Relaxed crystal structures

NdTh4As5 (I4/m), relaxed in r2SCAN+rVV10:
{"group": "I4/m", "cell": {"a": 9.485, "c": 5.997}, "sites": [["Nd", "2a", 0, 0, 0], ["Th", "8h", 0.2006, 0.399, 0], ["As", "2b", 0, 0, 0.5], ["As", "8h", 0.1, 0.699, 0]]}

Nd3Th (Pm-3m), relaxed in r2SCAN+rVV10:
{"group": "Pm-3m", "cell": {"a": 5.13}, "sites": [["Th", "1a", 0, 0, 0], ["Nd", "3c", 0, 0.5, 0.5]]}

Nd (Fm-3m), relaxed in r2SCAN+rVV10:
{"group": "Fm-3m", "cell": {"a": 5.185}, "sites": [["Nd", "4a", 0, 0, 0]]}

Nd9Th (R-3m), relaxed in r2SCAN+rVV10:
{"group": "R-3m", "cell": {"a": 3.662, "c": 89.944}, "sites": [["Th", "3a", 0, 0, 0], ["Nd", "3b", 0, 0, 0.5], ["Nd", "6c", 0, 0, 0.0995], ["Nd", "6c", 0, 0, 0.2004], ["Nd", "6c", 0, 0, 0.3011], ["Nd", "6c", 0, 0, 0.3997]]}

Nd3Th (R-3m), relaxed in r2SCAN+rVV10:
{"group": "R-3m", "cell": {"a": 3.628, "c": 35.689}, "sites": [["Th", "3a", 0, 0, 0], ["Nd", "3b", 0, 0, 0.5], ["Nd", "6c", 0, 0, 0.2526]]}

Nd7Th (Fm-3m), relaxed in r2SCAN+rVV10:
{"group": "Fm-3m", "cell": {"a": 10.306}, "sites": [["Th", "4a", 0, 0, 0], ["Nd", "4b", 0.5, 0.5, 0.5], ["Nd", "24d", 0, 0.25, 0.25]]}

Nd9Th (P4/m), relaxed in r2SCAN+rVV10:
{"group": "P4/m", "cell": {"a": 8.169, "c": 5.167}, "sites": [["Th", "1a", 0, 0, 0], ["Nd", "1d", 0.5, 0.5, 0.5], ["Nd", "4j", 0.3958, 0.1996, 0], ["Nd", "4k", 0.0972, 0.2932, 0.5]]}

NdTh (R-3m), relaxed in r2SCAN+rVV10:
{"group": "R-3m", "cell": {"a": 3.595, "c": 35.559}, "sites": [["Th", "6c", 0, 0, 0.3732], ["Nd", "6c", 0, 0, 0.122]]}

NdTh2As4 (I-42d), relaxed in r2SCAN:
{"group": "I-42d", "cell": {"a": 8.841, "c": 9.025}, "sites": [["Nd", "4a", 0, 0, 0], ["Th", "8d", 0.6242, 0.25, 0.125], ["As", "16e", 0.9176, 0.1713, 0.3017]]}

Nd8Th (I4/mmm), relaxed in r2SCAN+rVV10:
{"group": "I4/mmm", "cell": {"a": 10.931, "c": 5.188}, "sites": [["Th", "2a", 0, 0, 0], ["Nd", "8h", 0.3385, 0.3385, 0], ["Nd", "8i", 0.3297, 0, 0]]}
